Relaxed crystal structures

BaCO2 (Imm2), relaxed in r2SCAN:
{"group": "Imm2", "cell": {"a": 4.239, "b": 5.515, "c": 6.403}, "sites": [["Ba", "2a", 0, 0, 0.585], ["C", "2a", 0, 0, 0.1094], ["O", "4d", 0, 0.1988, -0.0017]]}
